Relaxed point defects in CsSrCl3 (Pnma)

Each is one defect in a periodic cell, named by the atoms that it adds and removes. Nearby atoms may have rearranged, and its site needn't be the most stable one. Unless it was free, the lattice is the bulk crystal's, which may come from another functional.

One interstitial Br atom (BrCl36Cs12Sr12, charge -1), relaxed in r2SCAN+rVV10:
61
Lattice="7.9633 0 -7.7741 0 -11.1971 0 -7.9633 0 -15.5482" pbc="T T T"
Cl -1.605 -5.809 -21.067
Cl -1.569 -10.993 -21.046
Cs 0.209 -2.801 -19.969
Cl -3.671 -2.818 -19.688
Sr -3.915 -5.617 -19.46
Sr -3.895 -0.018 -19.468
Cl -3.921 -8.418 -19.082
Cs -0.331 -8.392 -18.898
Cl 1.428 -5.343 -17.838
Cl 1.448 -0.27 -17.839
Cl -2.363 -0.065 -17.055
Cl -2.391 -5.61 -17.041
Cs -4.385 -2.828 -16.134
Cs 3.592 -2.823 -15.656
Sr -7.884 -10.903 -15.614
Sr -7.89 -5.907 -15.612
Cl 0.006 -8.422 -15.469
Sr -0.042 -5.582 -15.418
Sr -0.024 -0.064 -15.419
Cs -3.528 -8.457 -15.308
Cl 0.036 -2.824 -14.877
Br -6.724 -8.4 -14.132
Cl 2.431 -10.987 -14.013
Cl 2.414 -5.858 -14.011
Cl -5.584 -5.063 -13.992
Cl -5.536 -0.521 -14.018
Cl -1.69 -10.943 -13.113
Cl -1.711 -5.893 -13.115
Cl 4.133 -2.818 -12.179
Cs 0.206 -8.41 -11.68
Sr -4.124 -11.19 -11.611
Sr -4.142 -5.641 -11.616
Sr 3.988 -5.607 -11.64
Sr 3.994 -0.029 -11.637
Cl -3.967 -2.818 -11.42
Cs -0.505 -2.816 -11.431
Cl 3.665 -8.417 -11.331
Cl -4.057 -8.417 -11.082
Cl 1.573 -5.268 -10.122
Cl 1.578 -0.364 -10.123
Cl -2.393 -5.407 -9.289
Cl 5.556 -5.255 -9.311
Cl 5.548 -0.364 -9.295
Cl -2.378 -0.24 -9.289
Cl 7.192 -8.402 -9.169
Cl 0.11 -8.415 -8.129
Cs 4.122 -8.404 -7.866
Cl 7.892 -2.798 -7.852
Sr 0.001 -5.584 -7.759
Sr 0.013 -0.049 -7.758
Cs 3.851 -2.817 -7.672
Cs -3.588 -8.421 -7.58
Cl 0.163 -2.817 -7.199
Cl 2.439 -10.949 -6.248
Cl 2.42 -5.882 -6.24
Cl -1.621 -6.018 -5.45
Cl -1.61 -10.819 -5.446
Cs 0.608 -8.414 -4.365
Cs -0.418 -2.806 -3.602
Cl 1.643 -5.389 -2.424
Cl 1.66 -0.221 -2.424

One interstitial Br atom (BrCl36Cs12Sr12, charge +1), loosely relaxed in r2SCAN+rVV10:
61
Lattice="7.9633 0 -7.7741 0 -11.1971 0 -7.9633 0 -15.5482" pbc="T T T"
Cl 0.02 -2.81 -22.817
Cl -1.704 -5.873 -21.057
Cl -1.698 -10.931 -21.048
Cs 0.308 -8.398 -19.86
Cs -0.465 -2.817 -19.368
Cl -4.085 -8.403 -18.915
Cl 1.789 -4.977 -17.755
Cl 1.8 -0.707 -17.738
Cl -2.334 -5.154 -17.148
Cl -2.33 -0.473 -17.147
Cl -0.102 -8.427 -16.503
Cs -4.675 -2.81 -16.081
Sr -0.006 -11.069 -15.621
Sr -0.016 -5.785 -15.626
Cs 3.771 -2.834 -15.559
Cs -3.702 -8.439 -15.528
Cl 0.094 -2.83 -15.273
Cl -5.65 -10.865 -13.91
Cl 2.244 -10.891 -13.902
Cl -5.635 -5.969 -13.942
Cl 2.235 -5.926 -13.903
Br -1.89 -2.837 -13.947
Cl -1.701 -10.469 -13.351
Cl -1.712 -6.413 -13.369
Cl -3.821 -2.823 -12.468
Cl 3.847 -2.805 -12.087
Sr -3.936 -5.745 -11.664
Sr -3.939 -11.102 -11.645
Cs 0.465 -8.415 -11.632
Sr 3.987 -5.599 -11.648
Sr 3.993 -0.013 -11.646
Cl 4.044 -8.404 -11.323
Cs 0.091 -2.79 -11.084
Cl -4.336 -8.422 -10.847
Cl 1.752 -5.49 -9.941
Cl 1.764 -0.111 -9.926
Cl -2.198 -5.088 -9.511
Cl -2.211 -0.531 -9.477
Cl 5.63 -5.199 -9.378
Cl 5.632 -0.419 -9.373
Cl -0.294 -8.402 -8.242
Cs 4.293 -8.4 -7.79
Sr 7.947 -5.598 -7.782
Sr 7.945 -0.02 -7.773
Sr 0 -11.168 -7.721
Sr -0.002 -5.634 -7.73
Cs 3.74 -2.808 -7.713
Cs -3.651 -8.408 -7.447
Cl 0.184 -2.803 -7.365
Cl 2.322 -10.752 -6.157
Cl 2.321 -6.043 -6.163
Cl -1.656 -10.912 -5.46
Cl -1.675 -5.884 -5.481
Cl 3.911 -2.805 -4.241
Sr 3.954 -11.176 -3.878
Cs 0.306 -8.396 -3.934
Sr 3.95 -5.631 -3.879
Cs -0.418 -2.797 -3.828
Cl 1.549 -5.284 -2.362
Cl 1.564 -0.315 -2.344
Cl -0.112 -8.408 -0.402

One interstitial Br atom (BrCl36Cs12Sr12, charge +3), relaxed in r2SCAN+rVV10:
61
Lattice="7.9633 0 -7.7741 0 -11.1971 0 -7.9633 0 -15.5482" pbc="T T T"
Cl -1.729 -6.107 -21.282
Cl -1.117 -10.881 -20.775
Cs -0.084 -3.138 -19.736
Cs 0.107 -8.039 -19.119
Cl -3.88 -8.455 -18.961
Cl 1.128 -0.306 -18.07
Cl 1.754 -5.061 -17.573
Cl -1.975 -5.358 -17.451
Cl -5.581 -0.32 -17.292
Cl -2.247 -0.493 -17.108
Cl -0.343 -8.398 -15.616
Cs -3.905 -7.669 -15.619
Br -3.982 -11.184 -15.536
Cs -4.024 -3.512 -15.46
Cl -7.593 -2.778 -15.459
Sr 0.257 -11.161 -15.44
Sr 0.023 -5.507 -15.409
Cs 3.815 -2.975 -15.383
Cl -0.163 -2.687 -14.83
Cl 2.713 -10.943 -14.214
Cl -5.717 -10.69 -13.964
Cl 2.309 -5.963 -13.874
Cl -2.38 -10.855 -13.782
Cl -5.961 -5.814 -13.632
Cl -1.946 -5.772 -13.386
Cl -4.058 -2.724 -12.117
Cl 4.038 -2.782 -11.941
Sr 3.984 -11.181 -11.657
Cs 0.343 -8.164 -11.661
Sr 3.997 -5.58 -11.651
Sr -4.057 -5.585 -11.516
Cl 3.95 -8.381 -11.377
Cs -0.406 -2.907 -11.341
Sr -4.238 -0.031 -11.291
Cl -4.25 -8.42 -11.161
Cl 1.407 -0.131 -10.319
Cl 1.693 -5.332 -10.02
Cl -2.269 -5.289 -9.39
Cl 5.679 -5.197 -9.423
Cl -2.403 -0.382 -9.263
Cl 5.26 -0.24 -9.101
Cl -0.04 -8.383 -8.137
Cs 4.16 -8.211 -7.935
Cs 3.522 -2.929 -7.929
Sr 7.708 -0.021 -7.861
Sr 0.009 -11.183 -7.773
Sr 0.012 -5.586 -7.765
Cs -3.504 -8.246 -7.59
Cl 0.064 -2.787 -7.405
Cl 2.413 -10.809 -6.26
Cl 2.299 -5.9 -6.147
Cl -1.658 -5.836 -5.501
Cl -1.413 -11.026 -5.242
Cl 4.245 -2.76 -4.357
Sr 4.248 -11.151 -4.23
Cs 0.419 -8.28 -4.193
Sr 4.082 -5.597 -4.016
Cs -0.322 -2.988 -3.88
Cl 1.97 -5.406 -2.147
Cl 0.161 -8.494 -0.702
Sr 0.003 -5.672 -0.124

One interstitial Br atom (BrCl36Cs12Sr12, atomic moments summing to 0.8 μB), relaxed in r2SCAN+rVV10:
61
Lattice="7.9633 0 -7.7741 0 -11.1971 0 -7.9633 0 -15.5482" pbc="T T T"
Cl -1.565 -10.896 -21.036
Cl -1.571 -5.928 -21.037
Cs 0.144 -2.813 -19.839
Cl -3.614 -2.818 -19.713
Sr -3.893 -5.616 -19.432
Sr -3.89 -0.02 -19.436
Cl -3.922 -8.417 -19.001
Cs -0.181 -8.412 -18.981
Cl 1.49 -5.312 -17.809
Cl 1.49 -0.314 -17.813
Cl -2.362 -5.552 -17.027
Cl -2.355 -0.087 -17.032
Cs -4.284 -2.815 -15.975
Cs 3.599 -2.819 -15.676
Cl 0.058 -8.417 -15.556
Sr -0.017 -5.578 -15.416
Sr -0.013 -0.058 -15.416
Cs -3.427 -8.424 -15.286
Cl 0.022 -2.819 -14.869
Br -6.858 -8.405 -14.6
Cl 2.434 -10.951 -14.012
Cl 2.428 -5.886 -14.009
Cl -5.617 -0.437 -13.96
Cl -5.63 -5.175 -13.949
Cl -1.676 -10.876 -13.106
Cl -1.681 -5.951 -13.107
Cl 4.143 -2.818 -12.18
Cs 0.359 -8.413 -11.727
Sr 3.992 -5.6 -11.663
Sr 3.993 -0.035 -11.663
Sr -4.095 -5.624 -11.602
Sr -4.091 -0.011 -11.602
Cl -4.543 -8.416 -11.498
Cl -3.914 -2.818 -11.512
Cs -0.453 -2.817 -11.428
Cl 3.808 -8.417 -11.291
Cl 1.615 -5.268 -10.09
Cl 1.613 -0.361 -10.093
Cl -2.4 -5.479 -9.281
Cl 5.528 -5.295 -9.304
Cl 5.529 -0.325 -9.302
Cl -2.402 -0.152 -9.278
Cl 7.282 -8.408 -8.868
Cl 0.147 -8.417 -8.134
Cs 4.007 -8.412 -7.821
Sr 0.002 -5.6 -7.754
Cl 7.819 -2.81 -7.79
Sr 0.002 -0.036 -7.754
Cs 3.719 -2.814 -7.75
Cs -3.621 -8.415 -7.634
Cl 0.087 -2.818 -7.275
Cl 2.395 -10.973 -6.187
Cl 2.393 -5.856 -6.185
Cl -1.583 -10.823 -5.419
Cl -1.586 -6.007 -5.42
Cs 0.599 -8.414 -4.283
Cs -0.386 -2.812 -3.716
Cl 1.645 -5.368 -2.386
Cl 1.649 -0.256 -2.388
Sr 0.013 -11.171 -0.064
Sr 0.009 -5.645 -0.062

One interstitial Br atom (BrCl36Cs12Sr12, charge +2, atomic moments summing to 0.8 μB), loosely relaxed in r2SCAN+rVV10:
61
Lattice="7.9633 0 -7.7741 0 -11.1971 0 -7.9633 0 -15.5482" pbc="T T T"
Cl -0.023 -2.813 -22.841
Cl -1.715 -10.936 -21.055
Cl -1.733 -5.871 -21.077
Cs 0.303 -8.392 -19.863
Cs -0.503 -2.814 -19.403
Cl -4.101 -8.409 -18.937
Cl 1.796 -4.872 -17.769
Cl 1.809 -0.784 -17.74
Cl -2.341 -5.145 -17.128
Cl -2.341 -0.495 -17.125
Cl -0.192 -8.427 -16.487
Cs -4.701 -2.814 -16.081
Sr 0.035 -11.081 -15.69
Sr 0.042 -5.769 -15.707
Cs -3.749 -8.42 -15.554
Cs 3.853 -2.827 -15.519
Cl 0.099 -2.831 -15.125
Cl -5.644 -10.874 -13.913
Cl 2.21 -10.873 -13.882
Cl -5.634 -5.947 -13.93
Cl 2.222 -5.942 -13.901
Br -1.913 -2.822 -13.851
Cl -1.694 -10.652 -13.375
Cl -1.689 -6.188 -13.387
Cl -3.894 -2.821 -12.485
Cl 3.77 -2.808 -12.029
Sr 3.994 -5.606 -11.663
Sr 3.999 -0.012 -11.655
Sr -3.975 -11.12 -11.615
Cs 0.449 -8.41 -11.636
Sr -3.972 -5.718 -11.625
Cl 4.064 -8.407 -11.352
Cs 0.237 -2.796 -11.078
Cl -4.281 -8.419 -10.885
Cl 1.811 -5.566 -9.89
Cl 1.814 -0.036 -9.88
Cl -2.15 -5.052 -9.561
Cl -2.159 -0.57 -9.54
Cl 5.649 -5.216 -9.4
Cl 5.647 -0.413 -9.391
Cl -0.297 -8.405 -8.243
Cs 4.259 -8.406 -7.808
Sr 7.947 -5.604 -7.78
Sr 7.942 -0.02 -7.774
Sr -0.011 -11.175 -7.727
Sr -0.009 -5.634 -7.735
Cs 3.783 -2.82 -7.711
Cs -3.637 -8.415 -7.433
Cl 0.218 -2.806 -7.391
Cl 2.307 -10.771 -6.141
Cl 2.304 -6.044 -6.143
Cl -1.672 -10.95 -5.481
Cl -1.676 -5.847 -5.491
Cl 3.886 -2.81 -4.233
Sr 3.951 -11.187 -3.864
Cs 0.256 -8.4 -3.926
Sr 3.945 -5.631 -3.866
Cs -0.398 -2.802 -3.851
Cl 1.546 -5.3 -2.356
Cl 1.554 -0.308 -2.347
Cl -0.103 -8.411 -0.379
